Relaxed structures: Hf5AgSn3

In Hf5AgSn3, one Hf atom in 20 (7-fold site) was replaced by Ti, Y or Zr. All runs used one cell of 36 atoms, in which the atoms and the lattice relaxed.

Hf5AgSn3 (P63/mcm), relaxed in r2SCAN:
{"group": "P6_3/mcm", "cell": {"a": 8.632, "c": 5.859}, "sites": [["Ag", "2b", 0, 0, 0], ["Hf", "4d", "1/3", "2/3", 0], ["Hf", "6g", 0, 0.2846, 0.25], ["Sn", "6g", 0, 0.3777, 0.75]]}

Hf5AgSn3 (P63/mcm), relaxed in PBEsol:
{"group": "P6_3/mcm", "cell": {"a": 8.573, "c": 5.807}, "sites": [["Ag", "2b", 0, 0, 0], ["Hf", "4d", "1/3", "2/3", 0], ["Hf", "6g", 0, 0.2841, 0.25], ["Sn", "6g", 0, 0.3776, 0.75]]}

Hf5AgSn3 (P63/mcm), relaxed in HSE06:
{"group": "P6_3/mcm", "cell": {"a": 8.638, "c": 5.877}, "sites": [["Ag", "2b", 0, 0, 0], ["Hf", "4d", "1/3", "2/3", 0], ["Hf", "6g", 0, 0.2864, 0.25], ["Sn", "6g", 0, 0.3767, 0.75]]}

Ti substituting for Hf (7-fold site) in Hf5AgSn3 (P63/mcm), 1 in 20, relaxed in r2SCAN:
{"group": "Amm2", "cell": {"a": 11.708, "b": 14.909, "c": 8.614}, "sites": [["Ag", "4c", 0.1262, 0, 0.9995], ["Ag", "4c", 0.3794, 0, 0.012], ["Hf", "2a", 0, 0, 0.2838], ["Hf", "4c", 0.253, 0, 0.7181], ["Hf", "4d", 0, 0.142, 0.8579], ["Hf", "4e", 0.5, 0.1419, 0.8515], ["Hf", "8f", 0.1255, 0.1663, 0.4993], ["Hf", "8f", 0.2481, 0.1428, 0.1409], ["Hf", "8f", 0.3756, 0.1675, 0.4999], ["Sn", "2a", 0, 0, 0.6218], ["Sn", "2b", 0.5, 0, 0.6161], ["Sn", "4c", 0.2531, 0, 0.3773], ["Sn", "4d", 0, 0.1892, 0.1887], ["Sn", "4e", 0.5, 0.1841, 0.1874], ["Sn", "8f", 0.2498, 0.1888, 0.8104], ["Ti", "2b", 0.5, 0, 0.2912]]}

Ti substituting for Hf (7-fold site) in Hf5AgSn3 (P63/mcm), 1 in 20, relaxed in PBEsol:
{"group": "Amm2", "cell": {"a": 11.602, "b": 14.809, "c": 8.555}, "sites": [["Ag", "4c", 0.1209, 0, 0.0118], ["Ag", "4c", 0.3739, 0, 0.9996], ["Hf", "2b", 0.5, 0, 0.2837], ["Hf", "4c", 0.247, 0, 0.7184], ["Hf", "4d", 0, 0.1415, 0.8517], ["Hf", "4e", 0.5, 0.1419, 0.8582], ["Hf", "8f", 0.1244, 0.1676, 0.4999], ["Hf", "8f", 0.2518, 0.1427, 0.1409], ["Hf", "8f", 0.3745, 0.1663, 0.4993], ["Sn", "2a", 0, 0, 0.6155], ["Sn", "2b", 0.5, 0, 0.6221], ["Sn", "4c", 0.2466, 0, 0.3772], ["Sn", "4d", 0, 0.184, 0.1875], ["Sn", "4e", 0.5, 0.1892, 0.1887], ["Sn", "8f", 0.2502, 0.1887, 0.8105], ["Ti", "2a", 0, 0, 0.29]]}

Ti substituting for Hf (7-fold site) in Hf5AgSn3 (P63/mcm), 1 in 20, relaxed in HSE06:
{"group": "Amm2", "cell": {"a": 11.744, "b": 14.914, "c": 8.618}, "sites": [["Ag", "4c", 0.1265, 0, 0.9988], ["Ag", "4c", 0.3798, 0, 0.0126], ["Hf", "2a", 0, 0, 0.285], ["Hf", "4c", 0.2532, 0, 0.7158], ["Hf", "4d", 0, 0.143, 0.8571], ["Hf", "4e", 0.5, 0.1432, 0.8507], ["Hf", "8f", 0.1256, 0.1664, 0.4992], ["Hf", "8f", 0.2478, 0.1438, 0.1417], ["Hf", "8f", 0.3758, 0.1674, 0.4998], ["Sn", "2a", 0, 0, 0.6225], ["Sn", "2b", 0.5, 0, 0.618], ["Sn", "4c", 0.2531, 0, 0.376], ["Sn", "4d", 0, 0.1888, 0.1882], ["Sn", "4e", 0.5, 0.1831, 0.1872], ["Sn", "8f", 0.2498, 0.1883, 0.8109], ["Ti", "2b", 0.5, 0, 0.2949]]}

Y substituting for Hf (7-fold site) in Hf5AgSn3 (P63/mcm), 1 in 20, relaxed in r2SCAN:
{"group": "Amm2", "cell": {"a": 11.772, "b": 15.03, "c": 8.646}, "sites": [["Ag", "4c", 0.1223, 0, 0.9993], ["Ag", "4c", 0.3638, 0, 0.9878], ["Hf", "2a", 0, 0, 0.2863], ["Hf", "4c", 0.2476, 0, 0.7096], ["Hf", "4d", 0, 0.1435, 0.8571], ["Hf", "4e", 0.5, 0.1406, 0.8683], ["Hf", "8f", 0.1243, 0.1669, 0.5006], ["Hf", "8f", 0.2497, 0.1435, 0.1434], ["Hf", "8f", 0.3732, 0.1669, 0.5022], ["Sn", "2a", 0, 0, 0.6239], ["Sn", "2b", 0.5, 0, 0.6263], ["Sn", "4c", 0.2466, 0, 0.3747], ["Sn", "4d", 0, 0.1882, 0.1889], ["Sn", "4e", 0.5, 0.1945, 0.1935], ["Sn", "8f", 0.2506, 0.1882, 0.812], ["Y", "2b", 0.5, 0, 0.2718]]}

Y substituting for Hf (7-fold site) in Hf5AgSn3 (P63/mcm), 1 in 20, relaxed in PBEsol:
{"group": "Amm2", "cell": {"a": 11.662, "b": 14.926, "c": 8.585}, "sites": [["Ag", "4c", 0.1231, 0, 0.999], ["Ag", "4c", 0.3661, 0, 0.9882], ["Hf", "2a", 0, 0, 0.2851], ["Hf", "4c", 0.2477, 0, 0.7102], ["Hf", "4d", 0, 0.1431, 0.8577], ["Hf", "4e", 0.5, 0.1412, 0.8678], ["Hf", "8f", 0.1244, 0.1669, 0.5005], ["Hf", "8f", 0.2498, 0.1431, 0.1429], ["Hf", "8f", 0.3734, 0.167, 0.5022], ["Sn", "2a", 0, 0, 0.6236], ["Sn", "2b", 0.5, 0, 0.6275], ["Sn", "4c", 0.2466, 0, 0.3747], ["Sn", "4d", 0, 0.1882, 0.189], ["Sn", "4e", 0.5, 0.1938, 0.1931], ["Sn", "8f", 0.2505, 0.1883, 0.8119], ["Y", "2b", 0.5, 0, 0.2739]]}

Zr substituting for Hf (7-fold site) in Hf5AgSn3 (P63/mcm), 1 in 20, relaxed in r2SCAN:
{"group": "Amm2", "cell": {"a": 11.726, "b": 14.958, "c": 8.638}, "sites": [["Ag", "4c", 0.1273, 0, 0.9969], ["Ag", "4c", 0.3756, 0, 0], ["Hf", "2b", 0.5, 0, 0.2852], ["Hf", "4c", 0.2505, 0, 0.7143], ["Hf", "4d", 0, 0.142, 0.8599], ["Hf", "4e", 0.5, 0.1425, 0.8573], ["Hf", "8f", 0.1253, 0.1668, 0.5007], ["Hf", "8f", 0.2498, 0.1424, 0.1425], ["Hf", "8f", 0.3752, 0.1668, 0.5001], ["Sn", "2a", 0, 0, 0.6229], ["Sn", "2b", 0.5, 0, 0.6226], ["Sn", "4c", 0.2501, 0, 0.3772], ["Sn", "4d", 0, 0.1898, 0.1899], ["Sn", "4e", 0.5, 0.1886, 0.1887], ["Sn", "8f", 0.2499, 0.1888, 0.8115], ["Zr", "2a", 0, 0, 0.2818]]}

Zr substituting for Hf (7-fold site) in Hf5AgSn3 (P63/mcm), 1 in 20, relaxed in PBEsol:
{"group": "Amm2", "cell": {"a": 11.619, "b": 14.855, "c": 8.579}, "sites": [["Ag", "4c", 0.1245, 0, 0], ["Ag", "4c", 0.3731, 0, 0.9973], ["Hf", "2a", 0, 0, 0.2847], ["Hf", "4c", 0.2496, 0, 0.7149], ["Hf", "4d", 0, 0.1423, 0.8576], ["Hf", "4e", 0.5, 0.1419, 0.8598], ["Hf", "8f", 0.1249, 0.1667, 0.5001], ["Hf", "8f", 0.2502, 0.1422, 0.1423], ["Hf", "8f", 0.3748, 0.1667, 0.5006], ["Sn", "2a", 0, 0, 0.6226], ["Sn", "2b", 0.5, 0, 0.6228], ["Sn", "4c", 0.25, 0, 0.3772], ["Sn", "4d", 0, 0.1886, 0.1887], ["Sn", "4e", 0.5, 0.1896, 0.1898], ["Sn", "8f", 0.2501, 0.1888, 0.8115], ["Zr", "2b", 0.5, 0, 0.2817]]}

Zr substituting for Hf (7-fold site) in Hf5AgSn3 (P63/mcm), 1 in 20, relaxed in HSE06:
{"group": "Amm2", "cell": {"a": 11.76, "b": 14.965, "c": 8.642}, "sites": [["Ag", "4c", 0.1267, 0, 0.9978], ["Ag", "4c", 0.3755, 0, 0], ["Hf", "2b", 0.5, 0, 0.287], ["Hf", "4c", 0.2503, 0, 0.7126], ["Hf", "4d", 0, 0.143, 0.8583], ["Hf", "4e", 0.5, 0.1434, 0.8564], ["Hf", "8f", 0.1252, 0.1668, 0.5006], ["Hf", "8f", 0.2498, 0.1434, 0.1433], ["Hf", "8f", 0.3751, 0.1668, 0.5001], ["Sn", "2a", 0, 0, 0.6236], ["Sn", "2b", 0.5, 0, 0.6236], ["Sn", "4c", 0.2499, 0, 0.3762], ["Sn", "4d", 0, 0.1889, 0.1892], ["Sn", "4e", 0.5, 0.1881, 0.1882], ["Sn", "8f", 0.25, 0.1883, 0.8119], ["Zr", "2a", 0, 0, 0.2844]]}
